Relaxed point defects in CuGa3As2Se2 (P-4m2)

Each is one defect in a periodic cell, named by the atoms that it adds and removes. Nearby atoms may have rearranged, and its site needn't be the most stable one. Unless it was free, the lattice is the bulk crystal's, which may come from another functional.

One interstitial As atom (As17Cu8Ga24Se16, charge -1), loosely relaxed in r2SCAN:
65
Lattice="7.9524 7.9524 0 -7.9524 7.9524 0 0 0 11.2825" pbc="T T T"
Cu -3.891 7.899 0.009
Cu 0.039 8.06 0.043
Cu -3.917 11.913 0.032
Cu 0.009 11.926 0.033
Cu 0.089 4.109 0.085
Cu -0.052 15.682 0.056
Se -1.963 3.964 1.339
Se 2.089 4.068 1.422
Se -5.882 7.922 1.357
Se -1.921 7.94 1.391
Se 5.95 7.905 1.375
Se 2.022 7.95 1.374
Se -1.938 11.926 1.4
Se 2.017 11.915 1.361
Ga -1.959 5.932 2.812
Ga -5.954 9.946 2.768
Ga -1.993 9.93 2.835
Ga 1.974 9.923 2.793
Ga 5.969 9.93 2.791
Ga 1.98 13.915 2.78
Ga 2.042 6.001 2.862
Ga -1.995 13.904 2.857
As -4.002 6.016 4.142
As 0.012 1.983 4.196
As 0.024 5.932 4.226
As -3.991 9.946 4.228
As 0.003 9.923 4.226
As 3.961 9.923 4.176
As 0.015 13.924 4.23
As 3.985 5.949 4.273
Ga 3.838 11.981 5.47
Ga -0.023 7.917 5.634
Ga 3.968 7.94 5.624
Ga -0.029 11.927 5.632
Ga -0.028 3.942 5.682
Ga 3.905 3.959 5.697
Ga -7.923 7.975 5.656
Ga -3.99 7.952 5.652
As -2.182 4.021 6.856
As 1.978 7.919 7.039
As 5.939 7.891 7.029
As -2.005 11.896 7.048
As 1.96 11.907 7.032
As -1.987 7.918 7.071
As -5.951 7.974 7.109
As 1.956 3.872 7.162
Ga 5.519 9.907 8.236
Ga 1.922 9.906 8.438
Ga 1.99 13.899 8.445
Ga -1.985 5.872 8.46
Ga 1.959 5.934 8.472
Ga -1.897 9.915 8.459
Ga -2.021 13.869 8.465
Ga -5.824 9.854 8.733
Se -0.686 3.07 9.176
Se -3.974 5.927 9.914
Se 3.967 5.929 9.917
Se 3.816 9.884 9.924
Se 0.034 9.981 9.92
Se -0.015 13.842 9.884
Se 0.022 6.118 9.965
Se -3.71 9.914 9.985
As 0.71 1.823 10.639
Cu 3.968 7.897 11.271
Cu 3.974 11.888 11.255

One interstitial As atom (As17Cu8Ga24Se16, charge -3), loosely relaxed in r2SCAN:
65
Lattice="7.9524 7.9524 0 -7.9524 7.9524 0 0 0 11.2825" pbc="T T T"
Cu 3.888 4.031 0.042
Cu -0.112 7.969 0.041
Cu -0.04 11.91 0.046
Cu 3.88 11.896 0.015
Cu -0.04 4.008 0.083
Se -6.097 6.975 0.985
As -6.307 9.343 1.01
Se -2.069 4.044 1.347
Se 5.83 7.894 1.305
Se -2.096 8.003 1.377
Se 1.914 8.031 1.412
Se 1.955 11.761 1.448
Se -2.035 11.94 1.357
Se 1.979 4.253 1.492
Ga -0.77 1.934 1.865
Ga -2.027 5.991 2.756
Ga 5.951 5.977 2.758
Ga -1.94 9.978 2.765
Ga 1.962 6.148 2.931
Ga 2.125 9.893 2.985
Ga 1.969 13.697 2.983
Ga 2.056 2.25 3.152
As 4.277 9.946 4.067
As 0.002 9.967 4.236
As -0.087 2.085 4.294
As -3.968 5.968 4.292
As -0.08 6.036 4.26
As 3.986 6.038 4.272
As -3.843 9.996 4.332
As -0.068 13.939 4.274
Ga -0.016 0.073 5.648
Ga 3.942 8.101 5.588
Ga 3.933 11.825 5.564
Ga -0.058 4.041 5.68
Ga 3.941 4.043 5.694
Ga -4.016 7.973 5.703
Ga -0.042 8.007 5.677
Ga -0.031 11.946 5.665
As -2.073 4.04 7.038
As 5.909 7.979 7.041
As 1.938 4.016 7.099
As -6.008 7.975 7.113
As -2.013 7.977 7.116
As 1.971 7.977 7.064
As 1.977 11.932 7.052
As -2.023 11.96 7.082
Ga 5.916 5.997 8.443
Ga 5.884 9.994 8.385
Ga 1.998 2.021 8.489
Ga -5.919 5.949 8.458
Ga -1.979 5.967 8.492
Ga 1.995 6.009 8.475
Ga -2.018 9.982 8.51
Ga 1.964 9.956 8.458
Se -0.106 2.049 9.807
Se -0.048 13.83 9.816
Se -3.928 5.919 9.924
Se 0.008 5.985 9.939
Se 3.96 5.988 9.942
Se -0.008 9.946 9.936
Se 3.939 9.952 9.914
Se -3.966 9.977 9.976
Cu 7.625 7.911 11.019
Cu -4.042 7.932 11.276
Cu 3.824 7.978 11.255

One interstitial As atom (As17Cu8Ga24Se16, charge -2, atomic moments summing to 0.6 μB), loosely relaxed in r2SCAN:
65
Lattice="7.9524 7.9524 0 -7.9524 7.9524 0 0 0 11.2825" pbc="T T T"
Cu 3.898 4.031 0.042
Cu -4.034 7.947 0.001
Cu -0.093 7.962 0.036
Cu -0.03 11.901 0.045
Cu -0.033 3.998 0.088
Se -6.08 7.01 0.977
As -6.364 9.364 1.023
Se -2.062 4.043 1.347
Se 5.848 7.877 1.307
Se -2.07 7.998 1.381
Se 1.927 8.038 1.403
Se 1.967 11.771 1.438
Se -2.019 11.94 1.363
Se 1.991 4.261 1.485
Ga -0.787 1.933 1.927
Ga -2.016 5.986 2.785
Ga 5.944 5.972 2.792
Ga -1.928 9.976 2.789
Ga 1.966 6.159 2.914
Ga 2.143 9.9 2.97
Ga 1.964 13.699 2.965
Ga 2.093 2.276 3.142
As 4.284 9.945 4.064
As 0.03 9.969 4.233
As -0.025 2.085 4.312
As -3.974 5.962 4.277
As -0.06 6.033 4.265
As 3.976 6.036 4.271
As -3.827 9.991 4.336
As -0.061 13.934 4.277
Ga 3.946 8.102 5.581
Ga 3.94 11.822 5.557
Ga -0.029 0.062 5.659
Ga -0.066 4.044 5.694
Ga 3.95 4.042 5.692
Ga -4.004 7.961 5.696
Ga -0.04 8.01 5.679
Ga -0.036 11.939 5.678
As -2.078 4.038 7.041
As 5.902 7.976 7.043
As 1.985 11.935 7.047
As 1.944 4.022 7.09
As -6.002 7.977 7.098
As -2.011 7.976 7.113
As 1.977 7.977 7.059
As -2.027 11.952 7.09
Ga 5.906 5.993 8.442
Ga 5.858 9.99 8.383
Ga 1.952 2.026 8.483
Ga -5.948 5.954 8.45
Ga -1.987 5.968 8.486
Ga 1.969 6.012 8.478
Ga -2.036 9.974 8.513
Ga 1.942 9.959 8.459
Se -0.132 2.042 9.81
Se -0.056 13.816 9.816
Se -3.949 5.935 9.898
Se -0.004 5.975 9.942
Se 3.947 5.987 9.928
Se -0.027 9.94 9.935
Se 3.921 9.952 9.909
Se -4.005 9.977 9.963
Cu 7.642 7.891 11.02
Cu 3.837 7.975 11.253
Cu 3.882 11.913 11.278

One interstitial Ga atom (As16Cu8Ga25Se16, charge +1), relaxed in r2SCAN:
65
Lattice="7.9524 7.9524 0 -7.9524 7.9524 0 0 0 11.2825" pbc="T T T"
Cu -0.008 7.982 0.018
Cu -0.007 11.892 0.023
Ga -0.009 1.977 1.158
Se 2.062 4.029 1.378
Se -2.051 4.081 1.358
Se -5.892 7.905 1.375
Se 5.903 7.851 1.359
Se -1.976 7.987 1.361
Se 1.991 7.975 1.36
Se -1.975 11.897 1.361
Se 1.991 11.91 1.363
Ga -1.997 6.04 2.826
Ga 1.982 6.022 2.825
Ga -1.964 9.942 2.816
Ga 1.98 9.941 2.815
Ga -1.999 13.844 2.826
Ga 1.982 13.866 2.826
Ga -1.995 1.996 2.859
Ga -5.91 9.946 2.901
As -3.984 5.968 4.222
As -0.003 5.969 4.231
As 3.967 5.962 4.222
As 0.01 9.941 4.235
As 3.968 9.94 4.227
As -0.003 13.915 4.23
As 0.017 1.99 4.316
As -3.929 9.941 4.256
Ga -3.982 3.988 5.638
Ga 3.969 7.94 5.641
Ga -0.003 3.995 5.69
Ga 3.984 3.99 5.653
Ga -3.968 7.94 5.655
Ga -0.002 7.952 5.655
Ga -0.001 11.932 5.653
Ga -0.003 15.888 5.688
As -2.011 3.995 7.07
As 2.004 3.998 7.069
As -5.949 7.933 7.069
As 5.942 7.935 7.069
As -1.987 7.952 7.075
As 1.99 7.957 7.068
As -1.987 11.929 7.073
As 1.991 11.926 7.064
Ga -5.882 9.942 8.418
Ga 5.867 9.941 8.414
Ga -5.948 5.953 8.472
Ga -2.001 5.975 8.487
Ga 2.003 5.977 8.475
Ga 5.95 5.953 8.483
Ga -1.98 9.941 8.475
Ga 1.976 9.942 8.476
Se -0.005 1.989 9.768
Se -3.979 5.97 9.931
Se 0.006 6.021 9.914
Se 3.975 5.961 9.931
Se -3.965 9.942 9.925
Se 0 9.939 9.922
Se 3.959 9.942 9.935
Se 0.006 13.849 9.908
Cu -0.018 4.074 11.233
Cu -0.02 15.797 11.211
Cu 3.931 7.944 11.259
Cu -3.958 7.96 11.264
Cu -3.958 11.924 11.266
Cu 3.928 11.94 11.261

Se in place of one Cu atom (As16Cu7Ga24Se17, charge +1), loosely relaxed in r2SCAN:
64
Lattice="7.9524 7.9524 0 -7.9524 7.9524 0 0 0 11.2825" pbc="T T T"
Cu 3.937 3.982 0
Cu 3.937 11.929 -0.001
Cu -0.048 4.067 0.09
Cu 3.986 7.955 0.079
Cu -0.044 11.845 0.09
Se -2.035 3.97 1.383
Se 1.978 3.986 1.377
Se -1.888 7.957 1.377
Se 1.994 7.955 1.372
Se 5.952 7.953 1.423
Se -2.033 11.94 1.38
Se 1.981 11.923 1.379
Se -5.679 7.956 1.489
Ga -1.999 5.962 2.814
Ga 1.964 5.982 2.825
Ga 5.907 5.998 2.819
Ga 1.964 9.928 2.825
Ga 5.909 9.91 2.819
Ga -1.998 9.95 2.815
Ga 1.95 2.048 2.875
Ga 1.948 13.863 2.873
As -0.049 1.991 4.236
As -3.984 5.968 4.225
As -0.02 5.962 4.232
As 3.947 5.973 4.232
As -3.982 9.944 4.227
As -0.02 9.948 4.233
As 3.948 9.94 4.23
As -0.05 13.92 4.236
Ga -3.974 3.975 5.622
Ga 3.978 3.985 5.623
Ga -3.993 7.956 5.641
Ga -0.023 7.955 5.646
Ga 3.944 7.957 5.649
Ga -0.007 3.978 5.654
Ga 7.932 7.955 5.65
Ga -0.008 11.934 5.654
As 2.005 4.006 7.039
As 2.005 11.905 7.038
As -2.007 3.995 7.061
As -5.979 7.956 7.063
As -2.01 7.959 7.069
As 1.961 7.956 7.074
As 5.937 7.958 7.083
As -2.006 11.922 7.062
Ga -5.89 5.94 8.418
Ga -5.891 9.971 8.42
Ga -2.003 5.974 8.476
Ga 1.975 5.971 8.476
Ga 5.833 5.954 8.455
Ga -2.005 9.943 8.476
Ga 1.974 9.941 8.477
Ga 5.83 9.965 8.452
Se -0.013 2.27 9.774
Se -0.009 13.648 9.78
Se -3.967 5.961 9.939
Se -0.013 5.974 9.922
Se -3.968 9.95 9.941
Se -0.015 9.939 9.922
Se 3.931 5.983 9.967
Se 3.93 9.927 9.967
Se -7.307 7.961 10.726
Cu -3.808 7.954 11.264
Cu 0.042 7.956 11.255

Se in place of one Ga atom (As16Cu8Ga23Se17, charge +1), loosely relaxed in r2SCAN:
64
Lattice="7.9524 7.9524 0 -7.9524 7.9524 0 0 0 11.2825" pbc="T T T"
Cu -0.038 7.996 0.015
Cu -0.039 11.888 0.015
Se 1.938 4.29 1.215
Se -6.013 7.64 1.215
Se -1.98 3.989 1.342
Se 5.973 7.939 1.343
Se 1.989 8.021 1.323
Se -2.019 11.93 1.349
Se 1.989 11.86 1.323
Se -2.018 7.952 1.35
Ga -1.963 1.988 2.748
Ga -1.991 5.969 2.812
Ga 5.961 5.96 2.813
Ga 1.984 6.082 2.781
Ga -1.989 9.942 2.781
Ga 2.003 9.941 2.803
Ga 1.984 13.8 2.78
Se -5.888 9.945 2.882
As -3.989 5.945 4.205
As 0.01 5.995 4.206
As 3.964 5.984 4.206
As -0.004 9.94 4.218
As 4.019 9.941 4.213
As 0.01 13.888 4.206
As 0.026 1.99 4.276
As -3.916 9.94 4.369
Ga -3.967 3.97 5.641
Ga -0.008 7.963 5.648
Ga 3.986 7.96 5.641
Ga -0.009 11.918 5.648
Ga 0.035 4.042 5.662
Ga 3.961 4.053 5.695
Ga -3.993 7.875 5.695
Ga 0.034 15.842 5.661
As -1.973 3.97 7.053
As 1.988 3.984 7.113
As -5.966 7.945 7.112
As -1.989 7.96 7.074
As 1.991 7.96 7.058
As 5.98 7.959 7.053
As -1.989 11.923 7.075
As 1.99 11.922 7.058
Ga -1.984 1.989 8.473
Ga 1.974 1.988 8.522
Ga -1.974 5.966 8.46
Ga 1.99 5.99 8.491
Ga -2.025 9.942 8.495
Ga 1.975 9.941 8.47
Ga -1.975 13.917 8.461
Ga 1.992 13.891 8.49
Se -3.952 5.919 9.91
Se -0.005 6.019 9.925
Se 3.998 6.01 9.909
Se -0.02 9.942 9.913
Se 3.978 9.939 9.902
Se -0.004 13.861 9.922
Se -0.019 1.986 9.958
Se -3.994 9.94 9.969
Cu -0.026 4.035 11.229
Cu -0.025 15.841 11.23
Cu 3.906 4.039 11.269
Cu -4.044 7.889 11.271
Cu 3.968 7.982 11.277
Cu 3.967 11.896 11.274

As in place of one Cu atom (As17Cu7Ga24Se16, charge +2), loosely relaxed in r2SCAN:
64
Lattice="7.9524 7.9524 0 -7.9524 7.9524 0 0 0 11.2825" pbc="T T T"
Cu 0.034 7.957 0
Cu -0.008 4.08 0.074
Cu -0.007 11.84 0.072
Se -2.004 4.011 1.348
Se -1.941 7.955 1.339
Se 2.032 7.955 1.35
Se 5.914 7.955 1.318
Se -2.004 11.901 1.346
Se 2.006 3.985 1.363
Se 2.007 11.926 1.363
Se -5.752 7.955 1.536
Ga -1.976 2.079 2.821
Ga -1.978 5.989 2.811
Ga 1.987 5.976 2.806
Ga -1.979 9.923 2.808
Ga 1.988 9.934 2.804
Ga -1.976 13.831 2.82
Ga 2.009 2.085 2.889
Ga 2.008 13.826 2.889
As -0.003 1.992 4.226
As -3.95 5.968 4.24
As 0.007 5.971 4.216
As 3.982 5.976 4.202
As -3.949 9.945 4.24
As 0.006 9.938 4.213
As 3.981 9.934 4.204
As -0.003 13.92 4.228
Ga -3.964 3.976 5.632
Ga -0.009 3.988 5.641
Ga -0.01 7.956 5.643
Ga 3.966 7.955 5.633
Ga 7.942 7.957 5.649
Ga -3.964 11.936 5.633
Ga -0.009 11.92 5.64
Ga -3.986 7.957 5.661
As 1.989 4.002 7.043
As 1.989 11.911 7.043
As -1.996 3.998 7.057
As -5.984 7.956 7.083
As -1.997 7.955 7.071
As 1.982 7.957 7.055
As 5.951 7.956 7.06
As -1.994 11.913 7.058
Ga -5.921 5.94 8.441
Ga 5.858 5.951 8.418
Ga -5.923 9.973 8.44
Ga 5.857 9.961 8.419
Ga -1.998 5.975 8.481
Ga 1.964 5.977 8.466
Ga -1.998 9.935 8.483
Ga 1.964 9.936 8.468
Se -0.06 2.209 9.851
Se 3.947 5.941 9.921
Se -3.988 5.968 9.931
Se -0.006 5.988 9.921
Se -3.989 9.945 9.931
Se -0.006 9.929 9.923
Se 3.948 9.97 9.923
Se -0.059 13.71 9.852
As -7.84 7.958 11.241
Cu 3.934 7.955 11.196
Cu 3.955 3.969 11.277
Cu -3.937 7.956 11.266
Cu 3.956 11.945 11.277

As in place of one Cu atom (As17Cu7Ga24Se16, charge +1, atomic moments summing to 0.6 μB), loosely relaxed in r2SCAN:
64
Lattice="7.9524 7.9524 0 -7.9524 7.9524 0 0 0 11.2825" pbc="T T T"
Cu 4.017 7.955 0.048
Cu -0.042 4.065 0.091
Cu -0.04 11.845 0.092
Se -1.932 7.955 1.341
Se 6.038 7.956 1.327
Se -2.033 3.987 1.365
Se 1.979 3.987 1.379
Se 2.021 7.955 1.361
Se -2.032 11.924 1.365
Se 1.98 11.927 1.381
Se -5.704 7.957 1.604
Ga -1.999 5.977 2.806
Ga 1.972 5.984 2.82
Ga 5.939 5.984 2.779
Ga -1.998 9.934 2.805
Ga 1.973 9.927 2.82
Ga 5.943 9.928 2.779
Ga 1.979 2.084 2.916
Ga 1.98 13.831 2.917
As -0.043 1.997 4.236
As -0.018 5.971 4.22
As 3.971 5.981 4.207
As -0.017 9.94 4.22
As 3.973 9.932 4.206
As -3.961 9.955 4.25
As -0.045 13.916 4.235
As -3.961 5.958 4.252
Ga -0.021 3.989 5.649
Ga 3.993 3.999 5.628
Ga -0.025 7.956 5.644
Ga 3.951 7.957 5.638
Ga 7.927 7.956 5.649
Ga -0.021 11.923 5.647
Ga 3.989 11.913 5.628
Ga -3.99 7.958 5.657
As 1.996 4.013 7.029
As 1.993 11.901 7.029
As -2.007 3.997 7.071
As -5.989 7.956 7.069
As -2.007 7.957 7.079
As 1.965 7.957 7.06
As 5.933 7.957 7.078
As -2.006 11.917 7.073
Ga 2.028 2.029 8.42
Ga -5.929 5.932 8.421
Ga 5.836 5.951 8.448
Ga 5.836 9.964 8.447
Ga -2.006 5.977 8.491
Ga 1.958 5.977 8.469
Ga -2.003 9.937 8.491
Ga 1.958 9.937 8.47
Se -0.041 2.23 9.801
Se -0.043 13.682 9.804
Se -3.995 5.956 9.933
Se -0.014 5.979 9.93
Se 3.924 5.973 9.949
Se -0.013 9.932 9.931
Se 3.925 9.937 9.949
Se -3.992 9.955 9.934
As -7.255 7.956 10.818
Cu 3.93 3.982 11.279
Cu -3.936 7.954 11.261
Cu 0.042 7.955 11.28
Cu 3.929 11.928 11.28

Cu in place of one Se atom (As16Cu9Ga24Se15, charge +1), loosely relaxed in r2SCAN:
64
Lattice="7.9524 7.9524 0 -7.9524 7.9524 0 0 0 11.2825" pbc="T T T"
Cu -0.002 11.985 0.021
Cu -0.013 4.385 0.326
Cu -0.005 15.65 0.272
Se 2.047 3.976 1.339
Se -1.965 7.954 1.339
Se 1.995 7.954 1.339
Se -1.977 11.942 1.34
Se 2.015 11.94 1.333
Se -2.051 3.975 1.356
Se -5.897 7.949 1.352
Se 5.902 7.953 1.367
Ga -1.984 1.993 2.81
Ga 1.98 1.991 2.806
Ga -5.946 5.944 2.812
Ga -1.993 5.975 2.807
Ga 1.994 5.977 2.802
Ga 5.949 5.951 2.82
Ga -1.982 9.943 2.78
Ga 1.985 9.943 2.78
As 0.002 1.99 4.206
As -3.964 5.962 4.236
As 0.005 5.967 4.205
As 3.967 5.951 4.24
As -3.972 9.94 4.187
As 0.003 9.939 4.195
As 3.974 9.939 4.199
As 0.006 13.902 4.194
Ga 0.007 3.985 5.629
Ga -3.955 7.972 5.627
Ga -0.002 7.957 5.628
Ga 3.952 7.966 5.631
Ga -4.007 11.893 5.649
Ga -0.007 11.919 5.625
Ga 3.996 11.903 5.644
Ga 0.015 15.884 5.608
As 5.976 7.947 7.031
As -5.959 7.966 7.04
As -2.001 11.89 7.043
As 1.995 11.909 7.039
As 1.96 3.948 7.09
As -1.956 3.957 7.074
As 1.981 7.947 7.063
As -1.981 7.955 7.063
Ga 5.883 5.943 8.397
Ga -5.889 5.96 8.398
Ga -1.833 1.994 8.518
Ga -1.996 5.96 8.452
Ga 1.992 5.954 8.459
Ga -2.023 9.93 8.495
Ga 2.002 9.938 8.47
Ga 1.811 1.993 8.567
Cu -0.009 0.567 9.162
Se 0.001 14.005 9.826
Se -3.966 5.969 9.909
Se -0.001 5.982 9.9
Se 3.972 5.964 9.915
Se -4.029 9.939 9.925
Se 4.04 9.928 9.88
Se 0.006 10.005 9.926
Cu -0.006 7.989 11.245
Cu 3.922 7.968 11.23
Cu -3.941 11.925 11.245
Cu 3.931 11.903 11.192
Cu -3.936 7.957 11.254

Cu in place of one Se atom (As16Cu9Ga24Se15, charge -1), loosely relaxed in r2SCAN:
64
Lattice="7.9524 7.9524 0 -7.9524 7.9524 0 0 0 11.2825" pbc="T T T"
Cu 0.031 4.195 0.119
Cu 0.032 15.711 0.112
Se -2.006 3.969 1.301
Se 2.048 3.965 1.315
Se -1.948 7.936 1.339
Se 1.991 7.936 1.342
Se -5.906 7.972 1.319
Se 5.949 7.969 1.301
Se -1.945 11.951 1.342
Se 1.989 11.95 1.343
Ga -1.978 1.992 2.766
Ga 1.978 1.993 2.807
Ga -2 5.958 2.793
Ga 1.98 5.968 2.81
Ga 5.949 5.979 2.791
Ga -1.988 9.943 2.77
Ga 1.989 9.942 2.774
Ga 1.981 13.919 2.811
As -0.008 1.989 4.207
As -0.01 5.924 4.213
As -3.974 5.964 4.217
As 3.977 5.973 4.217
As -3.969 9.948 4.187
As 0 9.944 4.177
As 3.985 9.944 4.175
As -0.012 13.964 4.21
Ga -3.953 3.958 5.643
Ga 3.944 3.972 5.642
Ga -0.01 7.943 5.593
Ga -4.01 7.969 5.639
Ga 4.001 7.979 5.644
Ga -0.012 11.946 5.593
Ga -0.005 0.021 5.698
Ga -0.006 3.957 5.696
As -1.987 7.957 7.025
As 1.975 7.955 7.018
As -1.987 11.928 7.027
As 1.974 11.932 7.018
As -1.998 3.881 7.127
As 1.997 3.893 7.1
As -5.955 8.043 7.102
As 5.955 8.055 7.128
Ga -2.013 5.939 8.399
Ga 2.02 5.936 8.394
Ga -5.937 5.999 8.394
Ga 5.94 5.994 8.398
Ga 1.911 9.944 8.441
Ga -1.968 9.942 8.457
Ga 1.863 1.993 8.802
Ga -1.925 1.991 8.871
Se 0.01 5.952 9.842
Se 0.008 13.941 9.847
Se -3.973 5.969 9.889
Se 3.983 5.965 9.89
Se -3.845 9.944 9.921
Se -0.012 9.943 9.915
Se 3.801 9.943 9.915
Cu -0.015 2.003 10.191
Cu 0.004 7.921 11.232
Cu -3.925 7.955 11.245
Cu 3.933 7.952 11.233
Cu -3.92 11.931 11.245
Cu 3.929 11.935 11.233
Cu 0.003 11.966 11.231

Cu in place of one As atom (As15Cu9Ga24Se16, charge +2), loosely relaxed in r2SCAN:
64
Lattice="7.9524 7.9524 0 -7.9524 7.9524 0 0 0 11.2825" pbc="T T T"
Cu -3.93 3.977 0.024
Cu -0.015 7.982 0.024
Cu 7.933 7.968 0.089
Se -1.986 11.875 1.314
Se 2.02 11.893 1.321
Se -1.934 3.947 1.375
Se 1.979 3.957 1.37
Se -5.936 7.919 1.395
Se -1.994 7.923 1.363
Se 2.002 7.928 1.357
Se 5.93 7.911 1.369
Ga 1.968 2.008 2.849
Ga -2.021 5.941 2.808
Ga 2.02 5.946 2.809
Ga -2.012 9.918 2.794
Ga 2.004 9.924 2.791
Ga -2.025 13.818 2.777
Ga 2.02 13.824 2.808
Ga -1.923 1.985 2.871
Cu 0.013 0.523 3.023
As -0.007 13.901 4.148
As -3.976 5.964 4.238
As 0.002 5.975 4.178
As 3.982 5.962 4.231
As -0.002 9.948 4.199
As 4.003 9.949 4.224
As -3.999 9.95 4.245
Ga 0.005 0.119 5.47
Ga 3.978 3.99 5.649
Ga 3.982 7.966 5.646
Ga 3.958 11.931 5.645
Ga -3.98 7.96 5.656
Ga 0.001 7.97 5.657
Ga -0.008 11.918 5.673
Ga -0.01 4.307 5.898
As -6.007 7.98 7
As 6.014 7.984 6.997
As -2.036 3.971 7.121
As 2.018 3.967 7.111
As -1.992 7.961 7.072
As 1.995 7.962 7.07
As -1.992 11.938 7.075
As 1.98 11.936 7.075
Ga -2.005 5.999 8.519
Ga 1.981 5.997 8.512
Ga -6.001 9.902 8.495
Ga -1.99 9.945 8.488
Ga 1.979 9.944 8.491
Ga 5.992 9.904 8.498
Ga -1.947 13.947 8.455
Ga 1.935 13.938 8.459
Se -4.014 5.954 9.936
Se -0.004 5.997 9.949
Se 4.004 5.966 9.919
Se -3.999 9.939 9.913
Se -0.003 9.948 9.935
Se 3.995 9.951 9.925
Se -0.001 13.942 9.947
Se 0.002 1.986 9.967
Cu 3.909 7.948 11.225
Cu -3.922 7.956 11.228
Cu -0.001 4.014 11.268
Cu 3.964 3.966 11.27
Cu 0.005 11.941 11.271

Cu in place of one As atom (As15Cu9Ga24Se16, charge -2), relaxed in r2SCAN:
64
Lattice="7.9524 7.9524 0 -7.9524 7.9524 0 0 0 11.2825" pbc="T T T"
Cu -0.041 4.018 0.006
Cu -3.951 7.926 0.045
Cu -0.019 7.972 0.011
Cu 0.016 11.913 0.014
Cu -3.949 4.01 0.06
Se 2.047 4.13 1.227
Se 5.948 7.769 1.228
Se -5.944 7.984 1.341
Se -1.957 3.897 1.409
Se -1.961 7.905 1.4
Se 1.98 8.008 1.37
Se -1.95 11.855 1.371
Se 2.001 11.969 1.384
Ga 1.697 2.202 2.755
Ga -1.956 5.891 2.836
Ga -5.991 6.039 2.807
Ga 1.962 5.996 2.796
Ga 6.221 9.607 2.806
Ga 2.016 9.979 2.843
Ga -1.98 13.85 2.803
Ga -2.023 9.897 2.868
As 4.071 9.906 4.143
As -4.082 9.966 4.147
Cu -0.019 2.054 4.224
As -3.978 5.97 4.21
As 3.969 5.965 4.21
As 0.007 9.948 4.229
As 0.022 5.898 4.278
As -0.02 14.002 4.252
Ga -3.888 3.938 5.589
Ga -0.027 7.935 5.64
Ga -4.049 8 5.604
Ga 3.938 7.973 5.633
Ga 7.715 8.183 5.612
Ga -3.957 11.909 5.625
Ga 0.034 11.965 5.633
Ga 0.197 3.776 5.683
As -1.906 3.986 7.044
As -6.069 7.99 7.015
As -2.043 7.958 7.038
As 2.052 11.927 7.024
As 5.867 7.938 7.145
As 1.959 7.958 7.075
As -1.959 11.926 7.053
As 2.087 4.015 7.165
Ga -5.967 5.978 8.427
Ga -2.02 2.022 8.481
Ga 5.936 5.942 8.498
Ga -2.02 5.957 8.455
Ga 2 5.994 8.524
Ga -5.954 9.933 8.495
Ga -1.996 9.933 8.458
Ga 1.984 9.96 8.464
Se -0.01 1.996 9.941
Se -3.991 5.967 9.926
Se -0.026 5.996 9.915
Se -3.949 9.897 9.945
Se -0.002 9.942 9.911
Se 3.951 9.978 9.949
Se 0.014 13.876 9.895
Se 3.979 5.957 9.961
Cu -7.916 7.92 11.254
Cu 3.906 7.972 11.253
Cu -3.899 11.892 11.259

Cu in place of one As atom (As15Cu9Ga24Se16, charge -4), loosely relaxed in r2SCAN:
64
Lattice="7.9524 7.9524 0 -7.9524 7.9524 0 0 0 11.2825" pbc="T T T"
Cu -3.968 3.983 0.031
Cu -0.008 7.953 0.04
Cu -0.007 11.884 0.032
Cu -0.055 15.806 0.017
Cu -0.015 4.017 0.063
Cu 3.925 3.968 0.081
Se -1.992 4.086 1.413
Se 1.972 4.052 1.431
Se -5.962 7.754 1.357
Se 5.935 7.793 1.436
Se -2.005 8.002 1.363
Se 2.023 7.985 1.351
Se -1.989 11.835 1.378
Se 2.005 11.819 1.37
Cu 0.023 0.768 2.447
Ga -1.981 6.041 2.818
Ga 1.965 6.019 2.811
Ga -1.977 13.807 2.83
Ga 1.962 13.806 2.805
Ga -2.06 9.917 2.905
Ga 2.059 9.9 2.884
Ga -1.398 2.451 3.388
Ga 1.366 2.423 3.457
As -3.982 5.948 4.24
As 3.965 5.939 4.244
As -4.123 9.932 4.198
As 0.013 9.934 4.234
As 4.132 9.937 4.166
As -0.002 6.008 4.253
As 0.001 13.928 4.256
Ga 0.03 0.516 5.198
Ga 0.025 3.679 5.271
Ga 4.053 7.975 5.635
Ga 0.008 11.932 5.647
Ga 4.026 11.877 5.65
Ga -4.029 7.973 5.662
Ga 0.011 7.965 5.676
Ga -4.016 11.877 5.669
As -1.875 3.946 6.999
As 1.908 3.944 7.05
As 6.096 7.946 6.977
As -6.055 7.955 7.028
As -2.003 7.933 7.078
As 2.036 7.933 7.068
As -1.996 11.902 7.071
As 2.015 11.913 7.072
Ga -1.944 1.957 8.421
Ga -5.981 5.982 8.449
Ga 5.944 5.99 8.429
Ga 1.955 1.964 8.472
Ga -1.985 5.898 8.45
Ga 1.976 5.916 8.461
Ga -2.013 9.917 8.485
Ga 2.019 9.918 8.475
Se 3.97 5.918 9.924
Se -3.976 5.955 9.908
Se -0.003 5.978 9.926
Se 0.011 9.915 9.915
Se 4.022 9.945 9.922
Se -0.022 13.843 9.899
Se -0.01 1.973 9.995
Se -3.995 9.946 9.954
Cu 3.972 7.931 11.227
Cu -4 7.946 11.266
